Relaxed surfaces of La4In2N (I4/mmm)

Miller indices refer to the conventional cell with roughly a = 5.0 Å, c = 16.5 Å. A slab's termination, or an adsorbate's site, needn't be the most stable one. Unless it was free, the lattice is the bulk crystal's, which may come from another functional.

A (001) slab (4 In, 8 La and 2 N atoms), relaxed in r2SCAN+rVV10 with the first 4 atoms held:
14
Lattice="5.051 0 0 0 5.051 0 0 0 29.3813" pbc="T T F"
In 2.526 2.526 12.81
La 0 0 13.293
La 2.526 2.526 16.088
In 0 0 16.571
La 0 0 7.904
In 2.526 2.526 8.196
N 0 0 10.249
La 2.526 0 10.497
La 0 2.526 10.497
La 2.526 0 18.885
La 0 2.526 18.885
N 2.526 2.526 19.132
In 0 0 21.186
La 2.526 2.526 21.477

A (112) slab (16 In, 32 La and 8 N atoms), relaxed in r2SCAN+rVV10 with the first 22 atoms held:
56
Lattice="9.0068 0 0 0 14.2865 0 0 0 28.7552" pbc="T T F"
La 1.096 3.572 12.184
La 1.096 10.715 12.184
La 6.882 1.786 12.738
La 6.882 5.357 12.738
La 6.882 8.929 12.738
La 6.882 12.501 12.738
La 3.662 0 13.292
La 3.662 7.143 13.292
In 4.105 3.572 13.484
In 4.105 10.715 13.484
N 6.174 0 14.378
N 6.174 7.143 14.378
In 8.243 3.572 15.271
In 8.243 10.715 15.271
La 8.686 0 15.463
La 8.686 7.143 15.463
La 5.466 1.786 16.017
La 5.466 5.357 16.017
La 5.466 8.929 16.017
La 5.466 12.501 16.017
La 2.246 3.572 16.571
La 2.246 10.715 16.571
N 0.433 0 8.631
In 2.001 3.808 8.915
In 2.001 10.478 8.915
La 2.535 0 9.052
La 8.279 1.844 9.192
La 2.577 7.143 9.205
La 8.279 12.443 9.192
La 8.118 5.293 9.444
La 8.118 8.994 9.444
In 5.607 0 10.293
La 4.924 3.527 10.28
In 5.484 7.143 10.308
La 4.924 10.76 10.28
N 7.597 3.656 10.98
N 7.597 10.63 10.98
In 0.627 7.143 11.877
In 0.595 0 11.968
In 2.746 7.143 16.787
In 2.715 0 16.879
N 4.751 3.487 17.776
N 4.751 10.8 17.776
In 6.865 0 18.447
La 7.425 3.617 18.475
In 6.741 7.143 18.463
La 7.425 10.67 18.475
La 4.231 1.851 19.311
La 4.231 12.436 19.311
La 0.765 0 19.55
La 4.069 5.299 19.563
La 4.069 8.987 19.563
La 0.807 7.143 19.703
In 1.341 3.335 19.841
In 1.341 10.951 19.841
N 2.908 7.143 20.124

A (101) slab (12 In, 24 La and 6 N atoms), relaxed in r2SCAN+rVV10 with the first 16 atoms held:
42
Lattice="5.051 0 0 0 17.291 0 0 0 30.1322" pbc="T T F"
La 2.526 3.077 12.651
La 0 11.723 12.651
La 0 5.694 13.45
N 2.526 5.694 13.45
N 0 14.34 13.45
La 2.526 14.34 13.45
La 2.526 8.312 14.249
La 0 16.957 14.249
In 0 2.801 15.207
In 2.526 11.447 15.207
La 2.526 4.957 15.865
La 0 13.602 15.865
In 0 7.112 16.524
In 2.526 15.758 16.524
La 2.526 1.602 17.481
La 0 10.247 17.481
La 0 13.446 8.038
La 2.526 15.994 8.428
N 0 15.621 8.547
La 0 7.343 8.683
N 2.526 7.784 8.961
La 0 1.116 9.835
La 2.526 9.803 9.951
In 2.526 13.092 10.232
In 0 4.258 10.391
La 2.526 6.266 10.945
La 0 15.13 11.09
In 2.526 17.243 11.635
In 0 8.553 11.809
La 0 4.232 18.283
La 2.526 12.784 18.287
N 2.526 4.191 18.473
N 0 12.655 18.464
La 2.526 6.85 18.675
La 0 15.452 18.976
In 2.526 9.883 19.987
In 0 1.461 20.079
In 0 8.137 20.206
La 2.526 3.635 20.682
La 0 12.081 20.773
In 2.526 14.306 21.091
La 2.526 0.054 21.533

A (103) slab (16 In, 32 La and 8 N atoms), relaxed in r2SCAN+rVV10 with the first 22 atoms held:
56
Lattice="10.1021 0 0 -2.5255 11.2148 0 0 0 30.5361" pbc="T T F"
In 2.526 8.824 12.223
In 7.577 8.824 12.223
La 2.526 2.995 13.732
La 7.577 2.995 13.732
La 0 10.486 13.745
La 5.051 10.486 13.745
La 0 6.762 13.759
La 5.051 6.762 13.759
In 0 0.933 15.268
In 5.051 0.933 15.268
N 0 8.78 15.607
La 2.526 8.78 15.607
N 5.051 8.78 15.607
La 7.577 8.78 15.607
In 2.526 5.412 15.947
In 7.577 5.412 15.947
La 0 3.35 17.483
La 5.051 3.35 17.483
La 0 7.074 17.469
La 5.051 7.074 17.469
La 0 10.797 17.456
La 5.051 10.797 17.456
La 5.213 4.431 7.669
La -0.335 4.773 8.092
In 5.082 1.06 8.533
In -0.061 1.226 8.526
N 3.165 4.72 8.516
N 7.614 4.777 8.515
La 2.557 2.802 9.772
La 7.527 2.666 9.948
La 3.106 6.399 9.977
La 5.119 10.331 10.109
La -0.052 10.464 10.064
La 7.159 6.257 10.274
In 0.065 7.333 10.573
In 0.023 4.386 11.451
In 5.029 4.214 11.662
N 7.593 0.839 11.753
N 2.513 0.963 11.783
La 5.028 0.969 11.883
La 0.016 1.112 11.903
In 2.523 8.763 19.043
In 7.58 8.773 19.062
La 2.521 5.413 19.284
La 7.579 5.422 19.316
N -0.012 5.527 19.604
N 5.063 5.54 19.61
In 2.552 2.181 19.735
In 7.546 2.189 19.762
La -0.004 0.367 20.401
La 5.051 0.297 20.488
La 0.023 7.559 20.987
La 5.028 7.556 20.985
La 0.075 3.978 21.382
La 4.982 3.977 21.379
In 2.523 6.04 22.535

A (112) slab (8 In, 16 La and 4 N atoms), relaxed in r2SCAN+rVV10 with the first 11 atoms held:
28
Lattice="7.1433 0 0 0 9.0068 0 0 0 27.8615" pbc="T T F"
La 1.786 5.466 11.844
La 5.357 5.466 11.844
La 3.572 2.246 12.399
In 0 2.689 12.59
N 3.572 4.758 13.484
In 0 6.827 14.378
La 3.572 7.27 14.569
La 1.786 4.05 15.123
La 5.357 4.05 15.123
La 0 0.829 15.678
In 3.572 1.273 15.869
In 0 0.482 7.955
La 3.572 1.095 8.357
La 1.689 6.693 8.472
La 5.454 6.693 8.472
La 0 3.434 9.34
In 3.572 4.059 9.379
N 0 6.205 10.091
In 3.572 8.199 10.985
La 0 8.634 11.255
N 0 3.377 16.809
In 3.572 5.31 17.577
La 0 5.87 17.573
La 1.741 2.655 18.62
La 5.402 2.655 18.62
La 3.572 8.38 18.798
In 0 8.83 18.85
N 3.572 1.49 19.194

A (321) slab (32 In, 64 La and 16 N atoms), relaxed in r2SCAN+rVV10 with the first 42 atoms held:
112
Lattice="16.8887 0 0 -2.0535 17.8962 0 0 0 26.8073" pbc="T T F"
N 2.266 1.686 11.5
La 10.197 6.16 11.5
N 1.239 10.634 11.5
La 9.17 15.108 11.5
La 2.579 8.259 11.731
La 1.552 17.207 11.731
In 4.184 5.414 12.008
In 3.157 14.362 12.008
La 13.218 7.932 12.198
La 12.192 16.88 12.198
In 6.391 1.502 12.388
In 5.364 10.45 12.388
La 6.969 7.605 12.665
La 5.942 16.553 12.665
La 0.378 0.756 12.896
N 8.309 5.23 12.896
La -0.649 9.704 12.896
N 7.282 14.178 12.896
La 9.648 2.855 13.127
La 8.622 11.803 13.127
In 11.253 0.01 13.404
In 10.227 8.958 13.404
La 3.399 2.528 13.594
La 2.372 11.477 13.594
In 12.433 5.047 13.784
In 11.407 13.995 13.784
La 14.038 2.202 14.061
La 13.012 11.15 14.061
La 6.42 4.301 14.292
N 14.351 8.775 14.292
La 5.394 13.249 14.292
N 13.325 17.723 14.292
La 15.691 6.4 14.523
La 14.664 15.348 14.523
In 0.407 3.555 14.8
In -0.619 12.503 14.8
La 9.442 6.073 14.99
La 8.415 15.021 14.99
In 1.587 8.591 15.18
In 0.561 17.539 15.18
La 3.192 5.746 15.457
La 2.166 14.694 15.457
La 4.97 13.774 7.497
La 6.944 4.673 7.554
La 10.904 6.218 8.08
La 9.827 15.07 8.079
N 6.295 2.954 8.65
La 13.903 7.942 8.736
N 5.237 12.029 8.701
La 12.79 16.917 8.69
La 6.638 10.242 9.095
In 6.978 16.079 9.066
La 7.724 1.242 9.187
In 1.906 14.407 9.246
In 8.089 7.318 9.323
La 1.298 0.945 9.539
In 10.212 3.455 9.488
In 5.08 6.85 9.532
La 0.186 9.986 9.549
In 9.276 12.356 9.728
In 4.075 16.264 9.749
N 12.129 7.063 9.923
N 11.049 16.043 9.878
La 4.298 2.845 9.966
La 10.753 9.476 10.05
La 11.773 0.585 10.06
La 3.247 11.471 10.065
In 15.113 1.799 10.476
La 13.421 4.684 10.511
In 14.045 10.753 10.513
La 12.406 13.63 10.522
La 6.153 13.36 10.85
In -1.715 15.923 10.817
La 7.234 4.361 10.918
In -0.685 6.988 10.87
La 0.899 4.064 11.404
La -0.164 13.071 11.517
La 5.794 1.018 15.809
La 12.389 7.826 15.811
La 4.811 9.952 15.782
N 4.556 3.39 15.886
N 3.488 12.359 15.9
La 11.378 16.745 15.96
In 6.384 7.047 16.329
La 15.496 9.582 16.251
In 5.507 16.045 16.347
La 10.063 0.714 16.402
La 16.347 0.522 16.576
La 9.275 9.465 16.563
In 7.485 12.234 16.731
In 8.539 3.47 16.854
La 11.111 13.284 17.045
N 10.188 7.267 17.06
N 9.715 15.256 17.122
In 13.209 1.839 17.245
La 11.787 4.661 17.202
La 1.399 11.36 17.24
La 2.5 2.374 17.266
La 15.388 4.294 17.411
In 14.933 12.69 17.448
In 12.609 10.448 17.719
La 4.516 13.166 17.743
In 13.768 15.292 17.697
La 5.498 4.224 17.77
N 1.383 0.544 17.966
In 14.431 7.165 18.322
La 1.025 7.606 18.29
La -0.012 16.449 18.285
La 8.828 6.424 18.488
La 8.113 15.063 18.477
N 0.337 9.674 18.645
La 15.365 10.147 19.653

A (217) slab (28 In, 56 La and 14 N atoms), relaxed in r2SCAN+rVV10 with the first 36 atoms held:
98
Lattice="11.4956 0 0 -2.2194 22.4797 0 0 0 27.2187" pbc="T T F"
La 2.679 3.669 11.718
La 1.569 14.909 11.718
La 10.542 4.446 11.977
N 9.987 10.066 11.977
La 9.432 15.685 11.977
N 8.878 21.305 11.977
La 6.909 5.222 12.235
La 5.8 16.462 12.235
In 8.366 1.961 12.718
In 7.256 13.201 12.718
La 0.156 1.15 12.793
La -0.954 12.39 12.793
In 3.442 0.34 12.868
In 2.332 11.58 12.868
La 3.789 8.319 13.351
La 2.679 19.558 13.351
N 0.711 3.475 13.609
La 0.156 9.095 13.609
N -0.399 14.715 13.609
La -0.954 20.335 13.609
La 8.019 9.871 13.868
La 6.909 21.111 13.868
La 1.266 5.8 14.426
In 9.476 6.61 14.351
La 0.156 17.04 14.426
In 8.366 17.85 14.351
In 4.551 4.989 14.501
In 3.442 16.229 14.501
La 6.008 1.728 14.983
La 4.899 12.968 14.983
La 2.375 2.504 15.242
N 1.821 8.124 15.242
La 1.266 13.744 15.242
N 0.711 19.364 15.242
La 10.238 3.281 15.5
La 9.129 14.521 15.5
In 8.046 20.114 8.038
La 4.709 21.402 7.957
La 6.14 17.584 8.558
La -0.493 5.576 8.727
La 7.443 6.504 8.651
La 9.664 16.974 8.717
N 7.394 0.689 9.104
La 8.346 3.01 9.12
La 7.273 14.23 9.261
La 2.715 17.783 9.271
In 5.26 4.271 9.542
N 6.655 12.093 9.515
La 3.841 7.1 9.564
In 0.149 2.366 9.667
In -0.894 13.567 9.652
In 4.148 15.033 9.694
N 9.037 5.47 9.991
La 8.419 10.845 9.999
N 7.838 16.714 10.125
La -0.911 21.571 10.13
La 0.353 10.264 10.366
In 2.163 20.749 10.363
La 7.165 22.323 10.378
La 4.853 11.745 10.685
La 5.819 1.174 10.803
In 4.986 19.663 10.925
In 6.25 8.489 11.101
In 0.155 18.287 11.15
In 1.202 6.958 11.209
La 8.215 19.022 11.222
La 9.418 7.708 11.294
La 2.39 10.481 15.925
In -0.89 11.232 16.01
La 1.373 21.647 15.997
In 5.558 9.701 16.117
In -2.062 22.382 16.069
In 4.602 21.007 16.294
La 5.989 17.016 16.416
La 6.955 6.445 16.534
La 2.423 18.347 16.841
La -0.041 7.926 16.852
In 7.426 19.921 16.856
N 3.97 1.476 17.094
La -0.996 19.099 17.089
La 3.389 7.345 17.22
N 2.771 12.72 17.228
In 7.66 3.157 17.524
In 1.206 4.623 17.567
In 0.164 15.824 17.552
N 5.152 6.097 17.704
La 7.967 11.089 17.655
In 6.548 13.919 17.677
La 9.093 0.406 17.947
La 4.535 3.96 17.957
La 3.462 15.18 18.099
N 4.413 17.501 18.115
La 2.144 1.215 18.502
La 0.805 12.614 18.491
La 4.364 11.686 18.567
La 5.668 0.606 18.66
In 1.543 20.556 19.18
La 4.879 19.267 19.262

A (113) slab (14 In, 28 La and 7 N atoms), relaxed in r2SCAN+rVV10 with the first 21 atoms held:
49
Lattice="7.1433 0 0 3.5716 19.7047 0 0 0 26.4042" pbc="T T F"
La 3.572 0.758 11.101
La 1.786 4.026 11.091
La 5.357 4.026 11.091
La 7.143 7.293 11.08
N 7.143 13.878 11.091
In 7.143 1.163 11.364
In 3.572 15.77 12.316
N 3.572 3.055 12.589
La 3.572 9.64 12.6
La 5.357 12.907 12.589
La 8.929 12.907 12.589
La 7.143 16.175 12.579
In 7.143 10.045 12.862
In 7.143 4.946 13.815
La 1.786 2.084 14.088
La 5.357 2.084 14.088
La 3.572 5.351 14.077
N 3.572 11.936 14.088
La 3.572 18.521 14.099
In 7.143 18.926 14.361
In 7.143 13.827 15.314
La 1.718 5.815 7.94
La 5.428 5.821 7.943
In 7.152 8.615 7.949
La 7.143 2.668 8.337
In 3.573 3.024 8.404
La 3.554 9.182 8.458
N 7.144 4.876 9.394
La 5.48 14.697 9.508
La 8.808 14.699 9.511
In 7.142 17.556 9.526
La 7.14 11.373 9.739
In 3.572 11.966 9.869
La 3.577 18.027 10.025
In 3.572 6.827 10.678
La 7.143 7.802 15.424
La 3.572 14.347 15.37
In 3.571 8.193 15.568
N 7.143 1.48 15.824
La 5.305 11.027 15.83
La 8.981 11.027 15.829
N 7.143 9.826 16.216
In 3.571 3.136 16.755
La 7.143 3.487 16.847
La 7.143 16.651 17
In 3.572 17.126 17.045
La 1.776 0.225 17.344
La 5.367 0.225 17.343
N 7.143 18.662 17.778

A (114) slab (16 In, 32 La and 8 N atoms), relaxed in r2SCAN+rVV10 with the first 26 atoms held:
56
Lattice="11.4956 0 0 -4.4388 13.5795 0 0 0 26.4508" pbc="T T F"
La 2.869 4.695 11.436
La 0.65 11.485 11.436
In 4.326 1.414 11.752
In 2.107 8.204 11.752
La 7.612 0.609 11.874
La 6.502 4.004 11.874
La 5.392 7.399 11.874
La 4.283 10.794 11.874
In 8.678 6.594 11.996
In 6.459 13.384 11.996
La 10.135 3.313 12.312
La 7.915 10.103 12.312
N 4.837 5.339 13.225
N 2.618 12.129 13.225
La 1.76 0.575 14.139
La -0.46 7.365 14.139
In 0.997 4.084 14.455
In -1.222 10.873 14.455
La 4.283 3.279 14.577
La 3.173 6.674 14.577
La 2.063 10.068 14.577
La 0.954 13.463 14.577
In 7.568 2.474 14.699
In 5.349 9.264 14.699
La 6.806 5.982 15.014
La 4.586 12.772 15.014
N 0.088 0.018 8.637
La 6.478 11.475 8.832
La 9.809 1.368 8.854
La 6.14 2.009 8.956
La 3.864 8.769 8.958
La 8.57 4.668 9.086
In 5.306 5.484 9.056
La 7.441 8.081 9.104
In 3.122 12.302 9.116
In 0.266 4.053 9.513
In -1.849 10.474 9.527
La 1.829 0.574 9.799
La -0.368 7.396 10.038
N 5.755 9.319 10.236
N 7.98 2.686 10.272
N 3.914 1.202 16.179
N 1.7 8.148 16.215
La 7.824 10.072 16.413
La 10.065 3.314 16.652
In -2.191 6.994 16.924
In -4.306 13.414 16.938
In 4.334 5.166 17.335
La 0.015 9.386 17.347
In 2.149 11.983 17.395
La -1.115 12.799 17.364
La 5.754 1.879 17.495
La 3.591 8.699 17.493
La 2.086 2.52 17.597
La 0.977 5.993 17.619
N 0.31 3.87 17.814

A (101) slab (12 In, 24 La and 6 N atoms), relaxed in r2SCAN+rVV10 with the first 18 atoms held:
42
Lattice="5.051 0 0 0 17.291 0 0 0 30.1322" pbc="T T F"
La 0 7.17 12.651
N 2.526 7.17 12.651
N 0 15.816 12.651
La 2.526 15.816 12.651
La 0 1.142 13.45
La 2.526 9.787 13.45
In 0 4.277 14.408
In 2.526 12.922 14.408
La 2.526 6.432 15.066
La 0 15.078 15.066
In 0 8.588 15.724
In 2.526 17.233 15.724
La 2.526 3.077 16.682
La 0 11.723 16.682
La 0 5.694 17.481
N 2.526 5.694 17.481
N 0 14.34 17.481
La 2.526 14.34 17.481
La 2.526 0.113 7.839
N 0 0.602 8.108
La 0 2.596 9.107
La 2.526 11.457 9.52
In 2.526 14.489 9.569
In 0 5.752 9.808
La 2.526 7.794 10.234
La 0 16.417 10.173
In 2.526 1.37 10.949
In 0 10.024 10.951
La 2.526 4.536 12.008
La 0 13.198 12.047
La 2.526 8.312 18.085
La 0 16.974 18.124
In 0 2.849 19.183
In 2.526 11.486 19.181
La 0 13.716 19.898
La 2.526 5.093 19.959
In 2.526 15.758 20.324
In 0 7.021 20.563
La 0 10.053 20.612
La 2.526 1.623 21.026
N 2.526 3.617 22.024
La 0 4.106 22.293

A (116) slab (20 In, 40 La and 10 N atoms), relaxed in r2SCAN+rVV10 with the first 24 atoms held:
70
Lattice="13.5342 0 0 0 14.2865 0 0 0 26.55" pbc="T T F"
In 12.083 0 11.786
In 12.083 7.143 11.786
N 7.879 0 12.184
La 3.38 3.572 12.2
La 12.378 3.572 12.168
N 7.879 7.143 12.184
La 3.38 10.715 12.2
La 12.378 10.715 12.168
In 3.674 0 12.582
In 3.674 7.143 12.582
La 6.465 1.786 13.275
La 6.465 5.357 13.275
La 6.465 8.929 13.275
La 6.465 12.501 13.275
In 9.256 3.572 13.968
In 9.256 10.715 13.968
La 0.552 0 14.382
La 9.551 0 14.35
N 5.051 3.572 14.366
La 0.552 7.143 14.382
La 9.551 7.143 14.35
N 5.051 10.715 14.366
In 0.847 3.572 14.764
In 0.847 10.715 14.764
La 8.946 3.585 8.104
La 8.926 10.697 8.097
In 9.269 0.005 8.261
In 9.182 7.137 8.261
La 12.204 1.827 8.583
La 12.194 12.454 8.571
N 13.486 14.279 8.635
La 11.984 5.347 8.795
La 11.978 8.94 8.81
N 10.627 3.651 9.774
In 1.15 3.773 9.793
In 1.142 10.519 9.805
N 10.61 10.637 9.763
La 1.511 14.273 10.138
La 6.408 0.006 10.225
La 6.34 7.135 10.211
In 6.51 3.57 10.417
La 1.482 7.144 10.376
In 6.487 10.718 10.406
La 9.404 1.773 11.084
La 9.389 12.508 11.072
La 9.333 5.378 11.172
La 9.31 8.914 11.156
La 3.62 8.944 15.394
La 3.598 12.481 15.378
La 3.527 1.798 15.466
La 3.541 5.35 15.478
In 6.42 0.001 16.133
In 6.443 7.14 16.144
La 11.448 10.714 16.174
La 6.522 3.566 16.325
La 6.59 10.723 16.339
La 11.419 3.585 16.412
In 11.788 7.339 16.745
N 2.32 7.221 16.787
In 11.78 14.086 16.757
N 2.303 14.207 16.776
La 0.953 8.918 17.74
La 0.947 12.511 17.755
N 12.979 3.579 17.915
La 0.726 1.744 17.967
La 0.737 5.404 17.979
In 3.661 3.567 18.289
In 3.748 10.721 18.289
La 3.985 14.273 18.446
La 4.004 7.161 18.453

A (113) slab (14 In, 28 La and 7 N atoms), relaxed in r2SCAN+rVV10 with the first 21 atoms held:
49
Lattice="7.1433 0 0 3.5716 19.7047 0 0 0 25.1786" pbc="T T F"
In 3.572 6.888 10.817
La 3.572 0.758 11.101
La 1.786 4.026 11.091
La 5.357 4.026 11.091
La 7.143 7.293 11.08
N 7.143 13.878 11.091
In 7.143 1.163 11.364
In 3.572 15.77 12.316
N 3.572 3.055 12.589
La 3.572 9.64 12.6
La 5.357 12.907 12.589
La 8.929 12.907 12.589
La 7.143 16.175 12.579
In 7.143 10.045 12.862
In 7.143 4.946 13.815
La 1.786 2.084 14.088
La 5.357 2.084 14.088
La 3.572 5.351 14.077
N 3.572 11.936 14.088
La 3.572 18.521 14.099
In 7.143 18.926 14.361
La 1.724 5.884 7.979
La 5.419 5.884 7.979
In 7.143 8.67 7.966
La 7.143 2.755 8.32
In 3.572 3.065 8.382
La 3.572 9.19 8.505
N 3.572 15.987 8.951
N 7.143 4.949 9.433
La 5.411 14.787 9.354
La 8.876 14.787 9.354
In 7.143 17.615 9.614
La 3.572 18.01 9.736
La 7.143 11.39 9.871
In 3.572 11.961 9.898
In 7.143 13.853 15.281
La 3.572 14.424 15.307
La 7.143 7.804 15.442
In 3.572 8.2 15.565
N 7.143 1.16 15.746
La 5.304 11.028 15.825
La 8.983 11.028 15.825
N 7.143 9.828 16.228
La 7.143 16.624 16.673
In 3.572 3.045 16.797
La 7.143 3.355 16.858
La 1.724 0.226 17.199
La 5.419 0.226 17.199
In 3.572 17.144 17.213
